Relaxed structures from a DFT study of Ge on S's site in free-standing monolayer 2H-WS2

They can include metastable forms and reference structures, such as a clean host or a free molecule. Learned potentials proposed many of the starting structures, and made any amorphous part.

A slab (GeS71W36, charge +1, net moment 3 μB), relaxed in HSE06:
108
Lattice="18.9535 0 0 -9.4768 16.4142 0 0 0 19" pbc="T T F"
S 0 1.824 7.806
S 3.168 1.828 7.785
S 6.321 1.825 7.798
S 9.477 1.824 7.799
S 12.633 1.825 7.798
S 15.786 1.828 7.785
S -1.587 4.565 7.785
S 1.587 4.565 7.785
S 4.742 4.561 7.8
S 7.899 4.56 7.797
S 11.055 4.56 7.797
S 14.212 4.561 7.8
S -3.161 7.297 7.798
S 0 7.292 7.804
S 3.162 7.298 7.798
S 6.319 7.296 7.797
S 9.477 7.295 7.798
S 12.635 7.296 7.797
S -4.739 10.03 7.798
S -1.58 10.031 7.797
S 1.58 10.031 7.797
S 4.739 10.03 7.799
S 7.898 10.029 7.797
S 11.056 10.029 7.797
S -6.317 12.763 7.798
S -3.159 12.766 7.797
S 0 12.767 7.798
S 3.16 12.766 7.797
S 6.317 12.763 7.798
S 9.477 12.763 7.8
S -7.896 15.493 7.785
S -4.741 15.504 7.804
S -1.579 15.503 7.798
S 1.58 15.503 7.797
S 4.742 15.504 7.804
S 7.897 15.493 7.785
W 1.59 2.742 9.338
W 17.364 2.742 9.339
W 9.477 16.402 9.338
W 3.148 0.007 9.355
W 6.32 0.002 9.358
W 9.477 0 9.357
W 12.634 0.002 9.357
W 15.806 0.006 9.355
W 4.743 2.737 9.358
W 7.898 2.737 9.358
W 11.055 2.737 9.357
W 14.211 2.737 9.357
W -3.162 5.475 9.357
W 0 5.459 9.355
W 3.162 5.475 9.357
W 6.321 5.473 9.357
W 9.477 5.472 9.357
W 12.632 5.473 9.357
W -4.74 8.207 9.357
W -1.582 8.208 9.357
W 1.583 8.208 9.357
W 4.74 8.207 9.357
W 7.898 8.207 9.357
W 11.056 8.207 9.357
W -6.318 10.941 9.357
W -3.159 10.943 9.357
W 0 10.942 9.356
W 3.159 10.943 9.357
W 6.319 10.941 9.357
W 9.477 10.939 9.357
W -7.895 13.674 9.358
W -4.739 13.675 9.357
W -1.58 13.679 9.356
W 1.581 13.679 9.356
W 4.74 13.675 9.357
W 7.896 13.674 9.358
S 3.161 1.822 10.914
S 6.322 1.823 10.917
S 9.477 1.824 10.916
S 12.632 1.823 10.917
S 15.793 1.822 10.914
S -1.579 4.563 10.914
S 1.579 4.563 10.914
S 4.744 4.563 10.916
S 7.899 4.561 10.916
S 11.055 4.56 10.916
S 14.209 4.563 10.916
S -3.16 7.299 10.917
S 0 7.291 10.911
S 3.161 7.299 10.917
S 6.32 7.296 10.916
S 9.477 7.295 10.916
S 12.634 7.296 10.916
S -4.738 10.031 10.916
S -1.579 10.031 10.916
S 1.579 10.032 10.916
S 4.739 10.031 10.916
S 7.898 10.029 10.916
S 11.056 10.029 10.916
S -6.315 12.763 10.917
S -3.158 12.766 10.916
S 0 12.767 10.914
S 3.159 12.767 10.916
S 6.316 12.763 10.917
S 9.477 12.76 10.916
S -7.894 15.501 10.915
S -4.742 15.504 10.911
S -1.579 15.502 10.916
S 1.579 15.502 10.916
S 4.742 15.504 10.911
S 7.895 15.501 10.914
Ge 0.002 1.824 11.215

A slab (GeS71W36, net moment 2 μB), relaxed in HSE06:
108
Lattice="18.9535 0 0 -9.4768 16.4142 0 0 0 19" pbc="T T F"
S 0 1.824 7.654
S 3.166 1.828 7.685
S 6.32 1.826 7.722
S 9.477 1.825 7.731
S 12.634 1.826 7.723
S 15.787 1.828 7.685
S -1.587 4.564 7.685
S 1.586 4.564 7.685
S 4.742 4.562 7.721
S 7.899 4.56 7.732
S 11.055 4.56 7.732
S 14.211 4.562 7.722
S -3.162 7.296 7.723
S 0 7.299 7.716
S 3.162 7.296 7.722
S 6.319 7.296 7.732
S 9.477 7.295 7.736
S 12.634 7.296 7.732
S -4.74 10.03 7.73
S -1.58 10.032 7.726
S 1.581 10.032 7.726
S 4.74 10.03 7.731
S 7.898 10.029 7.732
S 11.056 10.029 7.732
S -6.318 12.763 7.722
S -3.158 12.765 7.725
S 0 12.767 7.727
S 3.159 12.765 7.726
S 6.319 12.763 7.722
S 9.477 12.762 7.721
S -7.897 15.494 7.685
S -4.735 15.5 7.715
S -1.578 15.502 7.725
S 1.578 15.503 7.726
S 4.736 15.501 7.716
S 7.897 15.494 7.685
W 0 0.028 9.214
W -1.555 2.722 9.215
W 1.555 2.722 9.214
W 3.143 0.009 9.252
W 6.315 0.002 9.278
W 9.477 0 9.286
W 12.639 0.002 9.279
W 15.811 0.009 9.253
W 4.729 2.734 9.271
W 7.895 2.735 9.287
W 11.059 2.735 9.288
W 14.224 2.734 9.272
W -3.153 5.464 9.271
W 0 5.453 9.253
W 3.153 5.464 9.271
W 6.316 5.47 9.287
W 9.477 5.47 9.292
W 12.637 5.47 9.287
W -4.737 8.205 9.288
W -1.579 8.204 9.279
W 1.58 8.204 9.279
W 4.737 8.205 9.288
W 7.897 8.207 9.292
W 11.057 8.207 9.292
W -6.319 10.945 9.287
W -3.159 10.943 9.286
W 0 10.941 9.284
W 3.159 10.943 9.286
W 6.319 10.945 9.288
W 9.477 10.944 9.287
W -7.9 13.687 9.271
W -4.741 13.68 9.278
W -1.58 13.679 9.284
W 1.581 13.679 9.284
W 4.742 13.68 9.279
W 7.901 13.687 9.271
S 3.112 1.823 10.809
S 6.304 1.823 10.837
S 9.477 1.823 10.845
S 12.65 1.823 10.838
S 15.842 1.823 10.809
S -1.555 4.519 10.809
S 1.555 4.519 10.809
S 4.727 4.553 10.834
S 7.894 4.557 10.847
S 11.06 4.557 10.848
S 14.226 4.553 10.835
S -3.151 7.284 10.838
S 0 7.274 10.825
S 3.152 7.283 10.837
S 6.314 7.293 10.847
S 12.639 7.293 10.848
S -4.737 10.031 10.845
S -1.578 10.026 10.841
S 1.579 10.026 10.841
S 4.738 10.031 10.845
S 7.897 10.035 10.847
S 11.056 10.035 10.847
S -6.324 12.779 10.837
S -3.163 12.77 10.841
S 0 12.767 10.842
S 3.163 12.77 10.841
S 6.325 12.779 10.837
S 9.477 12.779 10.834
S -7.92 15.543 10.809
S -4.756 15.513 10.824
S -1.584 15.504 10.841
S 1.585 15.504 10.841
S 4.757 15.513 10.825
S 7.921 15.544 10.809
S 9.477 7.295 10.851
Ge 0.001 1.823 11.346

A slab (GeS71W36), relaxed in HSE06:
108
Lattice="18.9535 0 0 -9.4768 16.4142 0 0 0 19" pbc="T T F"
S 0.022 1.837 7.652
S 3.189 1.822 7.693
S 6.332 1.822 7.722
S 9.48 1.824 7.729
S 12.626 1.827 7.719
S 15.771 1.833 7.67
S -1.571 4.527 7.723
S 1.593 4.585 7.694
S 4.76 4.572 7.712
S 7.915 4.566 7.731
S 11.068 4.567 7.742
S 14.226 4.565 7.746
S -0.006 7.288 7.741
S 3.165 7.308 7.723
S 6.332 7.307 7.732
S 9.492 7.304 7.749
S 1.569 10.027 7.735
S 4.741 10.033 7.731
S 7.91 10.038 7.743
S -0.016 12.757 7.738
S 3.144 12.755 7.72
S 6.316 12.757 7.72
S 9.487 12.774 7.747
S -7.921 15.526 7.723
S -4.746 15.5 7.739
S -1.588 15.495 7.734
S 1.562 15.495 7.72
S 4.711 15.486 7.695
S 7.894 15.478 7.671
S -3.157 7.275 7.762
S 12.645 7.298 7.762
S -4.744 10.028 7.77
S -1.592 10.02 7.756
S 11.063 10.038 7.762
S -6.334 12.779 7.762
S -3.174 12.761 7.755
W 18.855 0.068 9.213
W 17.381 2.616 9.214
W 1.599 2.744 9.235
W 6.311 16.411 9.232
W 3.152 0.041 9.274
W 6.315 0.004 9.288
W 4.75 2.746 9.265
W 7.903 2.738 9.286
W 11.059 2.734 9.29
W 14.219 2.72 9.277
W -3.138 5.438 9.307
W 0.031 5.443 9.275
W 3.174 5.476 9.266
W 6.331 5.479 9.283
W 9.486 5.474 9.3
W 12.645 5.466 9.309
W -4.731 8.197 9.325
W -1.577 8.192 9.311
W 1.582 8.202 9.29
W 4.744 8.211 9.287
W 7.905 8.214 9.3
W 11.063 8.211 9.318
W -3.163 10.94 9.319
W -0.005 10.936 9.301
W 3.155 10.939 9.287
W 6.318 10.947 9.291
W -6.323 10.955 9.325
W 9.477 10.954 9.31
W -7.916 13.715 9.307
W -4.75 13.688 9.311
W -1.587 13.677 9.301
W 1.572 13.674 9.283
W 4.729 13.672 9.268
W 7.886 13.69 9.278
W -0.005 16.412 9.286
W 3.149 16.409 9.268
S 6.315 1.832 10.839
S 9.478 1.821 10.845
S 12.641 1.809 10.837
S 15.817 1.777 10.814
S 3.156 1.852 10.826
S -1.518 4.439 10.814
S 1.603 4.54 10.826
S 4.747 4.564 10.829
S 7.9 4.56 10.848
S 0.012 7.265 10.847
S 3.165 7.288 10.84
S 6.32 7.297 10.848
S 4.737 10.033 10.846
S 3.157 12.768 10.838
S 6.308 12.779 10.838
S -4.757 15.528 10.846
S 1.579 15.5 10.837
S 4.74 15.504 10.811
S 7.868 15.547 10.814
S -7.97 15.618 10.813
S 14.23 4.531 10.856
S 11.061 4.55 10.858
S -3.142 7.262 10.872
S 9.477 7.295 10.864
S 12.641 7.286 10.876
S -4.739 10.03 10.88
S -1.575 10.022 10.868
S 1.582 10.023 10.851
S 7.892 10.04 10.859
S 11.051 10.04 10.876
S -6.337 12.798 10.873
S -3.165 12.775 10.868
S 0 12.766 10.853
S 9.46 12.794 10.857
S -1.585 15.508 10.85
Ge 0.146 1.91 11.348

A slab (GeS71W36), relaxed in HSE06:
108
Lattice="18.9535 0 0 -9.4768 16.4142 0 0 0 19" pbc="T T F"
S -0.004 1.824 7.654
S 3.164 1.828 7.687
S 6.319 1.827 7.721
S 9.475 1.826 7.728
S 12.632 1.825 7.72
S 15.785 1.828 7.683
S -1.587 4.565 7.682
S 1.586 4.561 7.69
S 4.741 4.562 7.722
S 7.897 4.561 7.731
S 11.054 4.56 7.729
S 14.21 4.562 7.718
S -3.162 7.297 7.719
S 0.001 7.298 7.716
S 3.162 7.295 7.724
S 6.318 7.295 7.732
S 9.475 7.295 7.733
S 12.633 7.296 7.728
S -4.74 10.031 7.727
S -1.58 10.032 7.723
S 1.581 10.032 7.725
S 4.74 10.029 7.731
S 7.897 10.03 7.732
S 11.055 10.03 7.729
S -6.32 12.764 7.72
S -3.158 12.765 7.722
S 0.001 12.766 7.725
S 3.159 12.765 7.726
S 6.318 12.763 7.723
S 9.476 12.763 7.721
S -7.898 15.495 7.684
S -4.734 15.5 7.711
S -1.577 15.502 7.723
S 1.579 15.502 7.724
S 4.737 15.501 7.717
S 7.898 15.494 7.688
W 0.004 0.031 9.216
W 3.147 0.009 9.25
W -1.562 2.726 9.212
W 1.549 2.714 9.219
W 6.315 0.001 9.276
W 9.477 0 9.283
W 12.638 0.002 9.278
W 15.813 0.009 9.254
W 4.728 2.734 9.272
W 7.894 2.735 9.286
W 11.058 2.735 9.285
W 14.222 2.735 9.269
W -3.154 5.465 9.268
W 0.002 5.453 9.253
W 3.153 5.463 9.273
W 6.316 5.47 9.287
W 9.476 5.471 9.29
W 12.636 5.471 9.283
W -4.737 8.205 9.284
W -1.58 8.203 9.276
W 1.579 8.204 9.279
W 4.736 8.205 9.289
W 7.896 8.207 9.291
W 11.056 8.208 9.289
W -6.319 10.945 9.284
W -3.159 10.942 9.282
W 0 10.941 9.282
W 3.159 10.943 9.286
W 6.319 10.945 9.288
W 9.477 10.945 9.286
W -7.901 13.688 9.27
W -4.741 13.68 9.275
W -1.581 13.679 9.281
W 1.581 13.679 9.283
W 4.742 13.68 9.279
W 7.901 13.687 9.272
S 3.113 1.818 10.81
S 6.304 1.822 10.836
S 9.476 1.823 10.842
S 12.648 1.824 10.836
S 15.84 1.826 10.808
S -1.557 4.52 10.807
S 1.553 4.517 10.811
S 4.727 4.552 10.836
S 7.894 4.557 10.846
S 11.06 4.558 10.844
S 14.225 4.554 10.831
S -3.153 7.284 10.834
S -0.001 7.275 10.824
S 3.15 7.284 10.839
S 6.314 7.293 10.848
S 9.477 7.295 10.848
S 12.639 7.293 10.844
S -4.738 10.031 10.841
S -1.579 10.026 10.838
S 1.578 10.026 10.84
S 4.737 10.031 10.845
S 7.898 10.035 10.847
S 11.057 10.035 10.845
S -6.323 12.779 10.835
S -3.163 12.769 10.837
S -0.001 12.767 10.84
S 3.162 12.77 10.841
S 6.324 12.779 10.839
S 9.478 12.779 10.834
S -7.916 15.546 10.808
S -4.755 15.511 10.822
S -1.584 15.503 10.838
S 1.584 15.504 10.839
S 4.757 15.514 10.824
S 7.923 15.545 10.809
Ge 0.035 1.824 11.346

A slab (GeS71W36, charge -1, net moment 1 μB), relaxed in r2SCAN+rVV10:
108
Lattice="19.0199 0 0 -9.5099 16.4717 0 0 0 19" pbc="T T F"
S 0.009 1.836 7.719
S 3.19 1.824 7.726
S 6.35 1.826 7.745
S 12.674 1.828 7.745
S 15.835 1.825 7.718
S -1.577 4.565 7.742
S 1.588 4.591 7.729
S 4.765 4.581 7.74
S 3.172 7.329 7.747
S 6.337 12.807 7.748
S 4.741 15.547 7.736
S 7.916 15.548 7.72
S -7.93 15.568 7.741
S 1.577 15.55 7.749
S 9.512 1.828 7.752
S 7.933 4.577 7.752
S 11.1 4.577 7.758
S 14.269 4.577 7.754
S -3.167 7.316 7.763
S -0.002 7.319 7.756
S 6.346 7.327 7.754
S 9.517 7.325 7.762
S 12.685 7.323 7.767
S -4.755 10.065 7.771
S -1.588 10.063 7.765
S 1.58 10.065 7.756
S 4.755 10.068 7.755
S 7.93 10.07 7.76
S 11.099 10.07 7.767
S -6.343 12.816 7.763
S -3.173 12.808 7.764
S -0.006 12.806 7.758
S 3.162 12.805 7.75
S 9.513 12.815 7.756
S -4.755 15.554 7.753
S -1.586 15.55 7.754
W 3.17 0.02 9.302
W 6.341 -0.001 9.312
W 15.844 -0.002 9.288
W 18.977 0.037 9.275
W 1.595 2.744 9.279
W 4.762 2.746 9.296
W 7.928 2.744 9.313
W 11.097 2.742 9.315
W 14.266 2.736 9.303
W 17.438 2.687 9.276
W -3.159 5.477 9.314
W 0.016 5.477 9.305
W 3.175 5.493 9.298
W 6.345 5.493 9.31
W 9.515 5.491 9.32
W 12.686 5.487 9.322
W -4.749 8.232 9.331
W -1.582 8.23 9.324
W 1.585 8.234 9.315
W 4.756 8.238 9.315
W 7.928 8.239 9.321
W 11.099 8.238 9.328
W -6.34 10.988 9.331
W -3.17 10.98 9.33
W -0.001 10.978 9.323
W 3.167 10.98 9.317
W 6.339 10.984 9.317
W 9.51 10.988 9.323
W -7.93 13.743 9.314
W -4.757 13.73 9.323
W -1.587 13.725 9.322
W 1.581 13.723 9.315
W 4.749 13.724 9.307
W 7.919 13.734 9.305
W -0.002 16.469 9.314
W 3.165 16.467 9.305
S 3.16 1.844 10.861
S 6.336 1.832 10.87
S 9.511 1.828 10.876
S 12.686 1.823 10.871
S 15.869 1.81 10.859
S -1.559 4.515 10.854
S 1.593 4.552 10.861
S 4.755 4.574 10.862
S 7.925 4.574 10.876
S 11.099 4.57 10.881
S 14.277 4.561 10.874
S -3.159 7.303 10.886
S 0.006 7.303 10.875
S 3.17 7.313 10.873
S 6.34 7.32 10.877
S 9.511 7.32 10.885
S 12.684 7.315 10.889
S -4.754 10.066 10.892
S -1.582 10.061 10.888
S 1.586 10.061 10.882
S 4.754 10.067 10.879
S 7.924 10.072 10.883
S 11.093 10.072 10.89
S -6.349 12.83 10.886
S -3.172 12.815 10.887
S 0 12.811 10.883
S 3.169 12.812 10.876
S 6.338 12.821 10.873
S 9.505 12.831 10.875
S -7.96 15.613 10.852
S -4.764 15.569 10.873
S -1.587 15.558 10.88
S 1.585 15.555 10.875
S 4.757 15.558 10.861
S 7.92 15.589 10.858
Ge 0.052 1.868 11.282

A slab (GeS71W36, charge -1, net moment 1 μB), relaxed in r2SCAN+rVV10:
108
Lattice="19.0199 0 0 -9.5099 16.4717 0 0 0 19" pbc="T T F"
S 0 1.83 7.947
S 3.186 1.816 7.875
S 6.347 1.824 7.873
S 9.511 1.826 7.874
S 12.675 1.825 7.873
S 15.834 1.816 7.876
S -1.581 4.596 7.875
S 1.581 4.596 7.875
S 4.754 4.574 7.873
S 7.925 4.573 7.871
S 11.095 4.573 7.871
S 14.266 4.574 7.874
S -3.168 7.328 7.874
S 0 7.326 7.879
S 3.169 7.328 7.873
S 6.339 7.321 7.871
S 9.51 7.32 7.87
S 12.682 7.321 7.871
S -4.752 10.067 7.874
S -1.583 10.069 7.876
S 1.584 10.069 7.876
S 4.752 10.068 7.874
S 7.924 10.067 7.871
S 11.097 10.067 7.871
S -6.332 12.808 7.873
S -3.166 12.81 7.876
S 0.001 12.811 7.878
S 3.167 12.811 7.877
S 6.333 12.808 7.874
S 9.511 12.812 7.874
S -7.905 15.55 7.875
S 7.905 15.549 7.876
S -4.75 15.553 7.879
S -1.582 15.553 7.876
S 1.583 15.553 7.876
S 4.751 15.554 7.88
W 4.766 2.74 9.434
W 7.928 2.743 9.435
W 11.093 2.743 9.435
W 14.255 2.74 9.434
W 1.63 2.771 9.446
W 17.39 2.771 9.447
W -3.171 5.502 9.435
W 0 5.502 9.446
W 3.171 5.502 9.434
W 6.341 5.491 9.432
W 9.51 5.489 9.432
W 12.679 5.491 9.433
W -4.754 8.238 9.436
W -1.585 8.243 9.44
W 1.586 8.243 9.44
W 4.755 8.238 9.435
W 7.925 8.236 9.432
W 11.096 8.236 9.432
W -6.337 10.98 9.435
W -3.167 10.982 9.439
W 0.001 10.983 9.441
W 3.169 10.982 9.439
W 6.338 10.98 9.436
W 9.51 10.979 9.433
W -7.915 13.72 9.434
W -4.748 13.722 9.439
W -1.582 13.725 9.44
W 1.584 13.725 9.441
W 4.75 13.722 9.44
W 7.916 13.72 9.435
W 9.51 16.42 9.447
W -6.329 16.466 9.446
W -3.163 16.468 9.439
W 0.001 16.469 9.439
W 3.164 16.468 9.44
W 6.331 16.466 9.447
S 3.187 1.828 11.009
S 6.346 1.828 11
S 9.51 1.829 10.999
S 12.674 1.828 11.001
S 15.834 1.828 11.01
S -1.592 4.59 11.01
S 1.592 4.59 11.009
S 4.758 4.577 10.993
S 7.926 4.576 10.995
S 11.094 4.576 10.995
S 14.262 4.577 10.994
S -3.172 7.326 11.001
S 0.001 7.331 11.004
S 3.172 7.326 11
S 6.342 7.32 10.995
S 9.51 7.32 10.993
S 12.679 7.321 10.995
S -4.754 10.066 10.999
S -1.585 10.069 11.003
S 1.586 10.069 11.004
S 4.755 10.066 10.999
S 7.926 10.064 10.995
S 11.095 10.064 10.995
S -6.335 12.806 11
S -3.166 12.809 11.003
S 0 12.811 11.004
S 3.168 12.809 11.004
S 6.337 12.806 11.001
S 9.511 12.808 10.994
S -7.914 15.543 11.009
S 7.917 15.543 11.01
S -4.745 15.551 11.004
S -1.581 15.554 11.003
S 1.582 15.554 11.004
S 4.746 15.551 11.004
Ge 0 1.83 11.13

A slab (GeS71W36, charge -1, net moment 1 μB), relaxed in HSE06:
108
Lattice="18.9535 0 0 -9.4768 16.4142 0 0 0 19" pbc="T T F"
S 0 1.824 7.946
S 3.176 1.81 7.876
S 6.324 1.819 7.874
S 9.477 1.821 7.875
S 12.629 1.819 7.874
S 15.777 1.81 7.875
S -1.576 4.582 7.875
S 1.576 4.582 7.876
S 4.738 4.559 7.876
S 7.898 4.558 7.873
S 11.056 4.558 7.873
S 14.215 4.559 7.876
S -3.158 7.303 7.874
S 0 7.3 7.881
S 3.158 7.303 7.875
S 6.317 7.296 7.873
S 9.477 7.295 7.872
S 12.637 7.296 7.873
S -4.735 10.032 7.875
S -1.578 10.034 7.877
S 1.578 10.034 7.877
S 4.736 10.033 7.875
S 7.896 10.031 7.873
S 11.058 10.031 7.873
S -6.31 12.763 7.874
S -3.155 12.766 7.877
S 0 12.767 7.877
S 3.156 12.766 7.877
S 6.311 12.763 7.874
S 9.477 12.767 7.876
S -7.877 15.494 7.876
S -4.735 15.5 7.881
S -1.577 15.499 7.877
S 1.578 15.499 7.877
S 4.735 15.5 7.881
S 7.876 15.494 7.876
W 4.75 2.731 9.431
W 7.9 2.734 9.432
W 11.054 2.734 9.432
W 14.204 2.731 9.431
W 1.626 2.763 9.44
W 17.328 2.763 9.44
W -3.161 5.483 9.431
W 0 5.482 9.442
W 3.161 5.484 9.431
W 6.32 5.472 9.43
W 9.477 5.471 9.43
W 12.634 5.472 9.43
W -4.738 8.21 9.432
W -1.58 8.214 9.436
W 1.58 8.214 9.436
W 4.738 8.21 9.433
W 7.897 8.207 9.43
W 11.057 8.207 9.43
W -6.315 10.941 9.432
W -3.157 10.944 9.435
W 0 10.945 9.436
W 3.157 10.944 9.435
W 6.315 10.941 9.433
W 9.477 10.941 9.43
W -7.887 13.671 9.431
W -4.733 13.674 9.436
W -1.577 13.677 9.436
W 1.578 13.677 9.436
W 4.733 13.674 9.436
W 7.888 13.671 9.431
W -6.309 16.409 9.442
W -3.152 16.411 9.436
W 0 16.412 9.435
W 3.153 16.411 9.436
W 6.309 16.409 9.442
W 9.477 16.361 9.44
S 3.176 1.823 11.001
S 6.324 1.822 10.993
S 9.477 1.823 10.991
S 12.629 1.822 10.993
S 15.778 1.823 11.001
S -1.587 4.574 11.001
S 1.587 4.575 11.001
S 4.741 4.561 10.986
S 7.898 4.56 10.988
S 11.055 4.56 10.988
S 14.212 4.561 10.986
S -3.161 7.301 10.993
S 0 7.305 10.995
S 3.161 7.301 10.993
S 6.319 7.296 10.988
S 9.477 7.295 10.987
S 12.635 7.295 10.988
S -4.738 10.031 10.991
S -1.579 10.034 10.995
S 1.579 10.034 10.995
S 4.738 10.031 10.991
S 7.898 10.03 10.988
S 11.056 10.03 10.988
S -6.313 12.762 10.993
S -3.156 12.765 10.995
S 0 12.767 10.995
S 3.156 12.765 10.995
S 6.314 12.762 10.993
S 9.477 12.763 10.986
S -7.888 15.488 11
S -4.73 15.497 10.995
S -1.576 15.5 10.995
S 1.576 15.5 10.995
S 4.73 15.497 10.995
S 7.889 15.488 11.001
Ge 0 1.824 11.128

A slab (GeS71W36, charge -1, net moment 1 μB), relaxed in HSE06:
108
Lattice="18.9535 0 0 -9.4768 16.4142 0 0 0 19" pbc="T T F"
S 0.008 1.83 7.722
S 3.18 1.817 7.727
S 6.328 1.82 7.745
S 12.629 1.822 7.745
S 15.777 1.818 7.718
S -1.572 4.55 7.742
S 1.583 4.578 7.729
S 4.749 4.566 7.741
S 3.161 7.304 7.747
S 3.151 12.761 7.749
S 6.315 12.763 7.747
S -7.901 15.514 7.741
S 1.571 15.497 7.748
S 4.723 15.493 7.735
S 7.886 15.493 7.719
S 9.478 1.822 7.751
S 7.905 4.562 7.752
S 11.061 4.561 7.756
S 14.219 4.561 7.754
S -3.156 7.29 7.762
S -0.002 7.292 7.756
S 6.323 7.302 7.753
S 9.483 7.3 7.76
S 12.641 7.297 7.764
S -4.739 10.03 7.768
S -1.583 10.027 7.763
S 1.575 10.03 7.755
S 4.738 10.033 7.753
S 7.901 10.035 7.758
S 11.06 10.035 7.765
S -6.321 12.772 7.762
S -3.163 12.764 7.762
S -0.007 12.762 7.756
S 9.48 12.771 7.756
S -4.74 15.501 7.754
S -1.581 15.497 7.753
W 3.158 0.02 9.3
W 6.318 0 9.308
W 18.91 0.031 9.269
W 1.594 2.738 9.274
W 4.746 2.738 9.293
W 7.901 2.735 9.308
W 11.057 2.733 9.309
W 14.216 2.727 9.299
W 17.373 2.681 9.269
W -3.149 5.458 9.309
W 0.015 5.458 9.301
W 3.165 5.475 9.294
W 6.323 5.474 9.305
W 9.481 5.472 9.314
W 12.641 5.468 9.316
W -4.733 8.204 9.323
W -1.577 8.201 9.318
W 1.58 8.206 9.31
W 4.74 8.21 9.309
W 7.9 8.211 9.315
W 11.06 8.21 9.321
W -6.318 10.949 9.324
W -3.159 10.942 9.323
W -0.002 10.94 9.316
W 3.156 10.941 9.311
W 6.317 10.946 9.311
W 9.477 10.95 9.317
W -7.903 13.695 9.31
W -4.741 13.683 9.317
W -1.582 13.677 9.316
W 1.575 13.676 9.309
W 4.732 13.676 9.301
W 7.891 13.686 9.3
W -0.002 16.412 9.309
W 3.153 16.41 9.3
W 6.31 16.412 9.282
S -1.554 4.499 10.847
S 7.89 15.534 10.849
S -7.934 15.558 10.846
S 3.15 1.839 10.854
S 6.315 1.826 10.862
S 9.477 1.822 10.867
S 12.641 1.817 10.861
S 15.812 1.803 10.85
S 1.588 4.539 10.853
S 14.226 4.545 10.864
S 4.739 4.559 10.853
S 7.898 4.559 10.866
S 11.06 4.555 10.871
S -3.149 7.278 10.875
S 0.005 7.279 10.865
S 3.16 7.289 10.863
S 6.318 7.295 10.867
S 9.478 7.296 10.874
S 12.639 7.291 10.878
S -4.738 10.031 10.881
S -1.578 10.026 10.877
S 1.58 10.027 10.871
S 4.737 10.032 10.868
S 7.896 10.037 10.872
S 11.054 10.037 10.878
S -6.327 12.784 10.875
S -3.161 12.77 10.876
S 0 12.766 10.872
S 3.158 12.767 10.865
S 6.315 12.776 10.863
S 9.471 12.785 10.866
S -4.748 15.515 10.864
S -1.582 15.504 10.87
S 1.579 15.501 10.864
S 4.739 15.503 10.851
Ge 0.052 1.863 11.282

A slab (GeS71W36, charge -2), relaxed in r2SCAN+rVV10:
108
Lattice="19.0199 0 0 -9.5099 16.4717 0 0 0 19" pbc="T T F"
S 0.001 1.83 7.783
S 3.178 1.818 7.772
S 6.343 1.824 7.78
S 9.51 1.827 7.782
S 12.677 1.824 7.776
S 15.844 1.818 7.769
S -1.577 4.588 7.769
S 1.579 4.587 7.771
S 4.753 4.573 7.778
S 7.924 4.572 7.783
S 11.095 4.572 7.781
S 14.268 4.574 7.775
S -3.166 7.326 7.776
S 0.001 7.326 7.776
S 3.167 7.325 7.778
S 6.338 7.321 7.783
S 9.51 7.32 7.783
S 12.683 7.321 7.781
S -4.752 10.068 7.781
S -1.583 10.07 7.78
S 1.584 10.069 7.78
S 4.753 10.067 7.782
S 7.924 10.067 7.782
S 11.097 10.068 7.782
S -6.333 12.812 7.778
S -3.166 12.811 7.781
S 0 12.811 7.781
S 3.167 12.81 7.78
S 6.335 12.811 7.777
S 9.511 12.814 7.777
S -7.91 15.556 7.771
S -4.75 15.554 7.778
S -1.583 15.553 7.781
S 1.583 15.553 7.78
S 4.751 15.553 7.776
S 7.912 15.555 7.769
W -0.001 0.005 9.329
W -1.578 2.743 9.328
W 1.581 2.742 9.329
W 4.755 2.739 9.335
W 7.925 2.74 9.344
W 11.096 2.74 9.342
W 14.266 2.739 9.331
W -3.165 5.493 9.331
W 0 5.495 9.337
W 3.165 5.493 9.334
W 6.337 5.488 9.341
W 9.51 5.488 9.343
W 12.684 5.488 9.339
W -4.75 8.237 9.342
W -1.582 8.24 9.34
W 1.583 8.24 9.341
W 4.751 8.237 9.343
W 7.924 8.236 9.343
W 11.097 8.236 9.343
W -6.336 10.984 9.343
W -3.167 10.982 9.344
W 0.001 10.983 9.344
W 3.168 10.983 9.344
W 6.337 10.983 9.343
W 9.51 10.985 9.34
W -7.919 13.729 9.333
W -4.749 13.726 9.342
W -1.582 13.725 9.345
W 1.584 13.725 9.344
W 4.75 13.726 9.34
W 7.92 13.729 9.332
W -6.335 16.469 9.339
W -3.166 16.467 9.343
W 0.001 16.468 9.344
W 3.168 16.467 9.34
W 6.337 16.469 9.335
S 3.148 1.831 10.898
S 6.334 1.826 10.904
S 9.511 1.828 10.906
S 12.687 1.827 10.901
S 15.873 1.831 10.895
S -1.575 4.556 10.896
S 1.575 4.556 10.897
S 4.745 4.57 10.896
S 7.923 4.573 10.904
S 11.099 4.573 10.902
S 14.275 4.569 10.892
S -3.164 7.316 10.901
S 0 7.319 10.902
S 3.164 7.317 10.903
S 6.337 7.319 10.904
S 9.511 7.32 10.904
S 12.684 7.318 10.902
S -4.752 10.066 10.905
S -1.583 10.066 10.906
S 1.584 10.067 10.906
S 4.754 10.067 10.905
S 7.925 10.07 10.903
S 11.096 10.069 10.903
S -6.34 12.818 10.903
S -3.168 12.811 10.907
S 0.001 12.811 10.908
S 3.17 12.812 10.906
S 6.341 12.818 10.902
S 9.51 12.823 10.894
S -7.937 15.575 10.896
S -4.756 15.557 10.904
S -1.584 15.555 10.907
S 1.586 15.555 10.906
S 4.757 15.557 10.901
S 7.937 15.574 10.896
Ge 0 1.83 11.231
